Relaxed structures from a DFT study of these cases:
- MoF6 adsorbed on a disordered RuO2 layer on Ru(0001), with 3.8 OH per nm² (a model of ruthenium's native oxide)
- the reaction O-H* + MoF6 → O-MoF5* + HF on a disordered RuO2 layer on Ru(0001), with 3.8 OH per nm² (a model of ruthenium's native oxide)
- the reaction MoF6 → MoF5* + F* on a disordered RuO2 layer on Ru(0001), with 3.8 OH per nm² (a model of ruthenium's native oxide)

They can include metastable forms and reference structures, such as a clean host or a free molecule. Learned potentials proposed many of the starting structures, and made any amorphous part.

A slab (H6O35Ru91, net moment 1.8 μB), relaxed in r2SCAN+rVV10 with the first 25 atoms held:
132
Lattice="13.485 0 0 -6.7425 11.6784 0 0 0 27.5" pbc="T T F"
Ru 1.348 0.779 6
Ru 4.045 0.779 6
Ru 6.742 0.779 6
Ru 9.439 0.779 6
Ru 12.136 0.779 6
Ru 0 3.114 6
Ru 2.697 3.114 6
Ru 5.394 3.114 6
Ru 8.091 3.114 6
Ru 10.788 3.114 6
Ru -1.349 5.45 6
Ru 1.348 5.45 6
Ru 4.045 5.45 6
Ru 6.742 5.45 6
Ru 9.439 5.45 6
Ru -2.697 7.786 6
Ru 0 7.786 6
Ru 2.697 7.786 6
Ru 5.394 7.786 6
Ru 8.091 7.786 6
Ru -4.046 10.121 6
Ru -1.349 10.121 6
Ru 1.348 10.121 6
Ru 4.045 10.121 6
Ru 6.742 10.121 6
Ru 5.383 1.562 8.03
Ru 1.339 3.908 8.026
Ru 4.037 3.901 8.038
Ru 9.43 3.881 8.016
Ru -2.678 6.226 8.024
Ru -0.012 6.243 8.048
Ru -4.041 8.546 8.041
Ru 1.351 8.569 8.029
Ru 6.747 8.555 8.018
Ru -5.375 10.918 8.04
Ru -2.7 10.889 8.04
Ru 0.007 1.533 8.062
Ru 8.096 1.55 8.065
Ru 10.778 1.548 8.07
Ru 2.665 1.561 8.071
Ru -1.361 3.9 8.05
Ru 6.743 3.882 8.062
Ru 2.724 6.227 8.051
Ru 5.409 6.207 8.075
Ru 8.075 6.238 8.055
Ru -1.34 8.567 8.055
Ru 4.075 8.59 8.065
Ru -0.003 10.892 8.061
Ru 2.713 10.889 8.101
Ru 5.388 10.913 8.067
Ru 9.434 5.421 10.036
Ru 6.679 0.759 10.107
Ru 4.028 0.877 10.11
Ru 5.391 3.086 10.108
Ru 8.091 3.057 10.115
Ru 10.743 3.1 10.055
Ru -0.035 3.179 10.056
Ru 2.588 3.155 10.122
Ru 6.775 5.367 10.146
Ru 1.359 5.531 10.062
Ru -2.681 7.741 10.09
Ru 5.439 7.7 10.141
Ru 0.011 7.796 10.137
Ru 2.761 7.796 10.076
Ru 8.171 7.782 10.133
Ru 1.25 10.03 10.148
Ru -3.998 10.073 10.101
Ru 6.816 10.248 10.056
Ru 1.305 0.831 10.238
Ru 12.159 0.805 10.163
Ru 9.427 0.857 10.197
Ru -1.295 5.436 10.187
Ru 4.098 5.461 10.162
Ru -1.303 10.117 10.165
Ru 4.253 10.058 10.28
O 2.6 10.793 11.383
O -0.653 4.172 11.742
O -2.686 9.931 11.82
O 6.54 0.619 12.038
O 3.999 1.342 11.989
O 8.839 2.193 11.958
O 9.482 5.107 11.951
O 2.992 8.077 12.02
O 2.2 3.443 12.109
O 1.329 5.99 12.072
O 5.713 7.413 12.059
O 8.444 7.677 12.147
O 11.874 1.121 12.192
Ru 6.835 8.958 12.248
O 5.089 9.984 12.226
O 1.289 1.047 12.272
Ru 4.083 3.309 12.318
O 6.869 4.856 12.284
Ru -3.912 11.53 12.337
O 4.154 5.342 12.38
Ru 6.528 11.388 12.37
Ru 6.824 2.518 12.474
Ru -2.985 8.07 12.611
Ru -2.175 5.466 12.693
Ru -0.142 7.411 12.653
Ru 1.685 9.44 12.681
Ru -0.8 10.506 12.786
O -5.387 10.29 12.895
Ru 0.785 4.388 13.124
Ru 8.254 5.881 13.266
Ru 2.837 6.617 13.314
O 10.967 3.67 13.356
Ru 5.789 6.077 13.464
O -1.358 8.676 13.456
O 5.284 2.815 13.626
O -0.526 5.773 13.729
Ru 12.028 2.057 13.834
Ru 9.262 2.787 13.78
O -3.36 6.559 13.789
O 0.746 10.613 13.824
O 1.373 7.885 13.852
O -2.457 11.269 13.871
H 7.685 0.785 14.124
H 4.525 0.486 14.161
O 7.59 1.756 14.235
O 0.026 3.024 14.197
O 8.423 4.302 14.347
O 12.851 0.252 14.381
O 4.291 6.993 14.376
O 7.182 7.009 14.404
O 2.255 4.995 14.485
H 5.554 3.877 14.749
O 10.471 1.841 14.849
H 5.428 11.368 14.774
O 5.709 4.791 15.125
H 1.805 5.305 15.282
H 4.905 5.052 15.597

A slab (F5H5MoO35Ru91, net moment 2.7 μB), relaxed in r2SCAN+rVV10 with the first 25 atoms held:
137
Lattice="13.485 0 0 -6.7425 11.6784 0 0 0 27.5" pbc="T T F"
Ru 1.348 0.779 6
Ru 4.045 0.779 6
Ru 6.742 0.779 6
Ru 9.439 0.779 6
Ru 12.136 0.779 6
Ru 0 3.114 6
Ru 2.697 3.114 6
Ru 5.394 3.114 6
Ru 8.091 3.114 6
Ru 10.788 3.114 6
Ru -1.349 5.45 6
Ru 1.348 5.45 6
Ru 4.045 5.45 6
Ru 6.742 5.45 6
Ru 9.439 5.45 6
Ru -2.697 7.786 6
Ru 0 7.786 6
Ru 2.697 7.786 6
Ru 5.394 7.786 6
Ru 8.091 7.786 6
Ru -4.046 10.121 6
Ru -1.349 10.121 6
Ru 1.348 10.121 6
Ru 4.045 10.121 6
Ru 6.742 10.121 6
Ru 5.386 1.56 8.03
Ru 1.339 3.898 8.027
Ru 4.035 3.9 8.041
Ru 9.432 3.881 8.014
Ru -2.68 6.225 8.025
Ru -0.018 6.242 8.033
Ru 2.73 6.234 8.048
Ru -4.045 8.541 8.047
Ru -1.35 8.566 8.048
Ru 1.353 8.571 8.037
Ru 6.745 8.559 8.019
Ru -5.373 10.918 8.034
Ru -2.703 10.889 8.036
Ru 0.007 1.539 8.069
Ru 8.099 1.548 8.064
Ru 10.781 1.546 8.07
Ru 2.667 1.566 8.074
Ru -1.359 3.897 8.06
Ru 6.746 3.882 8.063
Ru 5.413 6.207 8.075
Ru 8.072 6.24 8.059
Ru 4.073 8.588 8.06
Ru 0.003 10.89 8.063
Ru 2.709 10.887 8.097
Ru 5.393 10.915 8.061
Ru 9.437 5.419 10.036
Ru 1.349 5.526 10.028
Ru 6.684 0.75 10.109
Ru 4.035 0.869 10.103
Ru 5.387 3.088 10.106
Ru 8.093 3.058 10.113
Ru 10.741 3.094 10.057
Ru -0.03 3.189 10.077
Ru 2.604 3.169 10.141
Ru -2.691 7.731 10.097
Ru 5.435 7.696 10.142
Ru -0.01 7.795 10.111
Ru 2.772 7.79 10.088
Ru -3.987 10.061 10.105
Ru -1.306 10.13 10.147
Ru 6.829 10.257 10.05
Ru 1.306 0.836 10.237
Ru 9.434 0.849 10.197
Ru 12.166 0.812 10.175
Ru -1.3 5.44 10.177
Ru 6.773 5.356 10.151
Ru 4.102 5.456 10.16
Ru 8.162 7.786 10.151
Ru 1.245 10.018 10.173
Ru 4.257 10.059 10.261
O 2.611 10.775 11.38
O -0.59 4.273 11.775
O -2.757 9.878 11.815
O 8.891 2.173 11.945
O 6.572 0.555 12.026
O 3.989 1.318 11.977
O 9.502 5.102 11.95
O 1.224 6.076 12.002
O 2.981 7.968 12.037
O 2.241 3.486 12.111
O 5.717 7.379 12.05
O 5.083 9.996 12.146
O 11.902 1.141 12.195
O 8.408 7.639 12.162
Ru 6.799 8.941 12.245
O 1.301 1.052 12.265
Ru 4.109 3.282 12.34
O 6.879 4.773 12.285
Ru -3.919 11.516 12.339
Ru 6.865 2.444 12.45
O 4.167 5.303 12.393
Ru 6.535 11.393 12.358
Ru -3.033 8.031 12.631
Ru -2.152 5.495 12.716
Ru -0.25 7.506 12.65
Ru 1.718 9.405 12.727
Ru -0.827 10.426 12.76
O -5.399 10.288 12.884
Ru 0.863 4.555 13.163
Ru 2.69 6.477 13.244
O 10.996 3.686 13.347
Ru 8.246 5.822 13.277
O 5.338 2.716 13.55
Ru 5.793 5.976 13.504
O -1.445 8.682 13.546
Ru 12.072 2.095 13.835
Ru 9.324 2.753 13.783
O -0.539 5.851 13.769
O -3.396 6.521 13.816
O 1.295 7.83 13.809
O 0.698 10.562 13.813
O -2.45 11.243 13.848
H 7.742 0.73 14.128
O 0.101 3.044 14.055
H 4.545 0.448 14.158
O 7.659 1.704 14.213
F 3.331 9.639 14.191
O 12.926 0.328 14.349
O 8.431 4.233 14.337
O 7.213 6.9 14.423
O 4.297 7.123 14.392
F 5.994 9.156 14.432
O 2.322 4.91 14.562
H 5.822 3.906 14.805
O 10.548 1.886 14.892
H 5.629 11.447 14.922
O 5.604 4.834 14.998
H 1.988 5.217 15.416
Mo 4.449 8.644 15.466
F 4.669 10.399 16.168
F 2.933 8.321 16.455
F 5.483 7.867 16.75

A slab (F6H6MoO35Ru91, net moment 1.8 μB), relaxed in r2SCAN+rVV10 with the first 25 atoms held:
139
Lattice="13.485 0 0 -6.7425 11.6784 0 0 0 27.5" pbc="T T F"
Ru 1.348 0.779 6
Ru 4.045 0.779 6
Ru 6.742 0.779 6
Ru 9.44 0.779 6
Ru 12.136 0.779 6
Ru 0 3.114 6
Ru 2.697 3.114 6
Ru 5.394 3.114 6
Ru 8.091 3.114 6
Ru 10.788 3.114 6
Ru -1.348 5.45 6
Ru 1.348 5.45 6
Ru 4.045 5.45 6
Ru 6.742 5.45 6
Ru 9.44 5.45 6
Ru -2.697 7.786 6
Ru 0 7.786 6
Ru 2.697 7.786 6
Ru 5.394 7.786 6
Ru 8.091 7.786 6
Ru -4.045 10.121 6
Ru -1.348 10.121 6
Ru 1.348 10.121 6
Ru 4.045 10.121 6
Ru 6.742 10.121 6
Ru 5.387 1.562 8.026
Ru 1.34 3.898 8.025
Ru 4.036 3.901 8.042
Ru 9.43 3.883 8.015
Ru -2.681 6.227 8.025
Ru -0.018 6.243 8.031
Ru -4.046 8.538 8.05
Ru -1.348 8.566 8.05
Ru 1.354 8.567 8.033
Ru 6.748 8.558 8.023
Ru -5.375 10.916 8.037
Ru -2.705 10.887 8.036
Ru 0.008 1.534 8.069
Ru 8.097 1.549 8.064
Ru 10.778 1.546 8.066
Ru 2.664 1.563 8.067
Ru -1.36 3.894 8.056
Ru 6.745 3.886 8.061
Ru 2.731 6.236 8.052
Ru 5.412 6.209 8.086
Ru 8.071 6.242 8.066
Ru 4.077 8.586 8.068
Ru -0.003 10.892 8.058
Ru 2.708 10.888 8.098
Ru 5.39 10.914 8.062
Ru 9.437 5.423 10.041
Ru 1.346 5.527 10.026
Ru 6.821 10.243 10.047
Ru 6.684 0.751 10.107
Ru 4.034 0.871 10.095
Ru 5.401 3.086 10.104
Ru 8.087 3.056 10.115
Ru 10.739 3.092 10.054
Ru -0.031 3.188 10.07
Ru 2.603 3.161 10.131
Ru -2.689 7.732 10.099
Ru -0.011 7.795 10.111
Ru 2.775 7.79 10.098
Ru 1.247 10.028 10.144
Ru -3.99 10.057 10.103
Ru 12.163 0.817 10.17
Ru 9.43 0.852 10.199
Ru -1.301 5.433 10.166
Ru 6.772 5.362 10.159
Ru 4.101 5.458 10.167
Ru 5.44 7.705 10.158
Ru 8.162 7.789 10.167
Ru -1.303 10.122 10.155
Ru 1.298 0.831 10.258
Ru 4.248 10.064 10.263
O 2.598 10.77 11.383
O -0.587 4.254 11.768
O -2.734 9.886 11.81
O 8.881 2.198 11.949
O 9.48 5.071 11.946
O 6.573 0.571 12.029
O 4.003 1.314 11.968
O 1.199 6.085 11.991
O 2.255 3.498 12.096
O 5.698 7.382 12.096
O 2.985 7.958 12.065
O 11.918 1.17 12.192
O 8.37 7.65 12.226
O 5.061 10.041 12.156
O 1.312 1.08 12.27
Ru 4.121 3.27 12.323
O 6.888 4.807 12.32
Ru 6.767 8.942 12.274
Ru 6.551 11.42 12.326
Ru -3.911 11.515 12.31
O 4.197 5.291 12.409
Ru 6.856 2.462 12.471
Ru -3.033 8.04 12.628
Ru -2.153 5.468 12.694
Ru -0.271 7.494 12.663
Ru 1.69 9.369 12.66
O -5.378 10.327 12.827
Ru -0.813 10.44 12.775
Ru 0.864 4.551 13.146
Ru 8.291 5.825 13.293
Ru 2.667 6.452 13.257
O 11.009 3.677 13.374
Ru 5.753 5.962 13.525
O 5.309 2.683 13.575
O -1.452 8.687 13.555
Ru 12.078 2.081 13.85
Ru 9.324 2.756 13.797
O -0.548 5.834 13.759
O -3.385 6.509 13.783
O 1.299 7.824 13.811
O 0.753 10.551 13.785
O -2.435 11.256 13.837
O 0.121 3.018 14.044
H 4.554 0.467 14.136
H 7.75 0.732 14.112
O 7.661 1.703 14.215
F 6.31 9.108 14.162
O 12.947 0.291 14.32
O 8.478 4.242 14.365
O 4.26 7.04 14.352
O 2.299 4.893 14.575
H 5.419 3.883 14.749
O 7.254 6.731 14.761
H 5.684 11.295 14.782
O 10.542 1.848 14.891
O 5.626 4.8 15.009
H 4.265 7.033 15.321
H 1.918 5.182 15.415
F 8.101 8.96 16.099
F 9.313 6.746 16.4
Mo 7.548 7.256 16.53
F 5.736 7.68 16.602
F 7.216 5.578 17.214
F 7.694 7.786 18.298

A slab (F6H6MoO35Ru91, net moment 5.5 μB), relaxed in r2SCAN+rVV10 with the first 25 atoms held:
139
Lattice="13.485 0 0 -6.7425 11.6784 0 0 0 27.5" pbc="T T F"
Ru 1.348 0.779 6
Ru 4.045 0.779 6
Ru 6.742 0.779 6
Ru 9.439 0.779 6
Ru 12.136 0.779 6
Ru 0 3.114 6
Ru 2.697 3.114 6
Ru 5.394 3.114 6
Ru 8.091 3.114 6
Ru 10.788 3.114 6
Ru -1.349 5.45 6
Ru 1.348 5.45 6
Ru 4.045 5.45 6
Ru 6.742 5.45 6
Ru 9.439 5.45 6
Ru -2.697 7.786 6
Ru 0 7.786 6
Ru 2.697 7.786 6
Ru 5.394 7.786 6
Ru 8.091 7.786 6
Ru -4.046 10.121 6
Ru -1.349 10.121 6
Ru 1.348 10.121 6
Ru 4.045 10.121 6
Ru 6.742 10.121 6
Ru 5.385 1.559 8.03
Ru 1.338 3.898 8.027
Ru 4.037 3.898 8.04
Ru 9.431 3.88 8.016
Ru -2.68 6.225 8.025
Ru -0.018 6.241 8.032
Ru 2.73 6.233 8.047
Ru -4.047 8.542 8.049
Ru -1.349 8.566 8.048
Ru 1.353 8.573 8.038
Ru 6.748 8.558 8.02
Ru -5.374 10.917 8.036
Ru -2.703 10.888 8.039
Ru 0.009 1.54 8.069
Ru 8.098 1.549 8.065
Ru 10.78 1.546 8.069
Ru 2.667 1.563 8.073
Ru -1.359 3.896 8.058
Ru 6.746 3.879 8.06
Ru 5.409 6.205 8.073
Ru 8.074 6.244 8.059
Ru 4.074 8.589 8.057
Ru 0.003 10.889 8.067
Ru 2.707 10.887 8.095
Ru 5.394 10.916 8.059
Ru 9.441 5.42 10.035
Ru 1.351 5.524 10.028
Ru 6.684 0.749 10.11
Ru 4.035 0.868 10.111
Ru 5.398 3.083 10.108
Ru 8.091 3.053 10.119
Ru 10.741 3.094 10.057
Ru -0.032 3.191 10.077
Ru 2.598 3.165 10.131
Ru 6.775 5.362 10.14
Ru -2.692 7.734 10.094
Ru 5.438 7.692 10.135
Ru -0.009 7.792 10.11
Ru 2.773 7.786 10.082
Ru -3.991 10.066 10.108
Ru 6.829 10.254 10.051
Ru 1.31 0.831 10.242
Ru 9.435 0.845 10.198
Ru 12.17 0.814 10.171
Ru -1.302 5.44 10.176
Ru 4.101 5.455 10.161
Ru 8.161 7.791 10.163
Ru 1.245 10.016 10.182
Ru -1.307 10.123 10.153
Ru 4.257 10.062 10.253
O 2.617 10.776 11.379
O -0.584 4.272 11.783
O -2.745 9.872 11.814
O 9.524 5.095 11.944
O 6.57 0.565 12.031
O 4.009 1.319 11.989
O 8.873 2.187 11.954
O 1.235 6.065 12.004
O 2.973 7.949 12.022
O 2.243 3.483 12.107
O 5.706 7.394 12.051
O 5.084 10.019 12.112
O 11.902 1.16 12.192
O 8.406 7.653 12.186
O 1.316 1.055 12.271
Ru 4.109 3.285 12.321
O 6.878 4.841 12.256
Ru 6.787 8.954 12.267
Ru -3.907 11.513 12.343
O 4.172 5.308 12.397
Ru 6.539 11.412 12.353
Ru 6.858 2.445 12.47
Ru -3.012 8.025 12.632
Ru -2.136 5.491 12.717
Ru -0.243 7.505 12.653
Ru 1.745 9.397 12.745
Ru -0.801 10.425 12.763
O -5.404 10.304 12.887
Ru 0.868 4.55 13.172
Ru 2.688 6.475 13.247
Ru 8.268 5.838 13.267
O 11.007 3.69 13.368
Ru 5.804 6.031 13.439
O 5.32 2.752 13.6
O -1.428 8.685 13.552
Ru 12.076 2.088 13.845
Ru 9.327 2.755 13.788
O -0.527 5.848 13.778
O -3.385 6.516 13.821
O 1.3 7.828 13.817
O 0.725 10.566 13.817
O -2.437 11.246 13.844
H 4.558 0.458 14.136
H 7.745 0.736 14.149
O 0.112 3.031 14.067
F 3.416 9.55 14.065
O 7.655 1.71 14.23
O 12.902 0.302 14.332
O 8.401 4.231 14.339
O 4.297 7.138 14.358
F 5.881 9.08 14.35
O 7.237 6.832 14.486
O 2.342 4.909 14.57
H 5.614 3.821 14.748
O 10.536 1.883 14.894
H 5.591 11.383 14.86
O 5.722 4.744 15.097
H 2.02 5.218 15.429
H 6.577 4.776 15.553
Mo 4.374 8.537 15.596
F 4.647 10.375 16.026
F 2.69 8.956 16.216
F 5.893 8.385 16.613
F 3.966 7.137 16.778

A slab (H6O35Ru91, net moment 0.2 μB), relaxed in r2SCAN+rVV10 with the first 25 atoms held:
132
Lattice="13.485 0 0 -6.7425 11.6784 0 0 0 27.5" pbc="T T F"
Ru 1.348 0.779 6
Ru 4.045 0.779 6
Ru 6.742 0.779 6
Ru 9.439 0.779 6
Ru 12.136 0.779 6
Ru 0 3.114 6
Ru 2.697 3.114 6
Ru 5.394 3.114 6
Ru 8.091 3.114 6
Ru 10.788 3.114 6
Ru -1.349 5.45 6
Ru 1.348 5.45 6
Ru 4.045 5.45 6
Ru 6.742 5.45 6
Ru 9.439 5.45 6
Ru -2.697 7.786 6
Ru 0 7.786 6
Ru 2.697 7.786 6
Ru 5.394 7.786 6
Ru 8.091 7.786 6
Ru -4.046 10.121 6
Ru -1.349 10.121 6
Ru 1.348 10.121 6
Ru 4.045 10.121 6
Ru 6.742 10.121 6
Ru 5.385 1.562 8.03
Ru -1.36 3.9 8.05
Ru 1.338 3.909 8.025
Ru 4.037 3.902 8.038
Ru 9.43 3.88 8.016
Ru -2.678 6.225 8.025
Ru -0.013 6.244 8.049
Ru 2.724 6.227 8.049
Ru -4.041 8.545 8.041
Ru 1.351 8.569 8.029
Ru 6.747 8.555 8.018
Ru -5.375 10.917 8.04
Ru -2.701 10.888 8.039
Ru 0.006 1.533 8.061
Ru 10.778 1.547 8.07
Ru 2.665 1.561 8.069
Ru 8.096 1.55 8.067
Ru 6.743 3.881 8.062
Ru 5.41 6.208 8.076
Ru 8.074 6.237 8.054
Ru -1.34 8.568 8.055
Ru 4.077 8.59 8.067
Ru -0.003 10.892 8.061
Ru 2.712 10.89 8.102
Ru 5.388 10.913 8.067
Ru 9.435 5.42 10.035
Ru 6.678 0.759 10.11
Ru 4.028 0.878 10.104
Ru 5.385 3.087 10.109
Ru 8.094 3.059 10.119
Ru 10.744 3.098 10.054
Ru -0.034 3.178 10.057
Ru 2.59 3.157 10.117
Ru 6.776 5.365 10.147
Ru 1.361 5.532 10.061
Ru -2.68 7.741 10.092
Ru 5.438 7.7 10.146
Ru 0.013 7.796 10.137
Ru 2.76 7.796 10.075
Ru 8.17 7.78 10.131
Ru 1.249 10.03 10.148
Ru -4 10.069 10.102
Ru 6.815 10.247 10.056
Ru 1.303 0.83 10.233
Ru 12.158 0.805 10.166
Ru 9.425 0.856 10.198
Ru -1.293 5.436 10.185
Ru 4.098 5.461 10.16
Ru -1.304 10.118 10.166
Ru 4.251 10.057 10.28
O 2.598 10.795 11.382
O -0.659 4.175 11.742
O -2.689 9.94 11.817
O 9.492 5.106 11.95
O 6.535 0.628 12.042
O 3.986 1.337 11.982
O 8.817 2.216 11.975
O 2.986 8.079 12.016
O 2.203 3.436 12.1
O 1.337 5.983 12.069
O 5.706 7.405 12.068
O 8.442 7.681 12.144
O 11.862 1.113 12.19
Ru 6.824 8.954 12.249
O 5.08 9.979 12.228
O 1.277 1.043 12.268
Ru 4.079 3.299 12.326
O 6.877 4.852 12.289
Ru -3.923 11.529 12.336
O 4.159 5.331 12.368
Ru 6.519 11.383 12.37
Ru 6.813 2.529 12.485
Ru -2.984 8.078 12.609
Ru -2.172 5.47 12.697
Ru -0.129 7.403 12.654
Ru 1.683 9.44 12.683
Ru -0.799 10.519 12.789
O -5.397 10.284 12.899
Ru 0.781 4.386 13.124
Ru 8.267 5.893 13.256
Ru 2.845 6.613 13.31
O 10.973 3.681 13.37
O -1.35 8.677 13.436
Ru 5.805 6.063 13.474
O 5.26 2.799 13.632
O -0.522 5.766 13.736
Ru 12.019 2.055 13.833
Ru 9.263 2.801 13.791
O -3.359 6.568 13.79
O 0.745 10.615 13.825
O 1.379 7.883 13.854
O -2.462 11.264 13.872
H 4.509 0.475 14.184
H 7.67 0.814 14.151
O 0.043 2.993 14.172
O 7.577 1.785 14.256
O 4.307 6.984 14.345
O 12.836 0.246 14.377
O 8.4 4.319 14.395
O 2.269 4.975 14.446
O 7.205 7.001 14.415
H 5.531 3.888 14.764
H 5.413 11.36 14.767
O 10.458 1.856 14.856
O 5.862 4.756 15.119
H 6.815 4.577 15.271
H 1.894 5.246 15.294
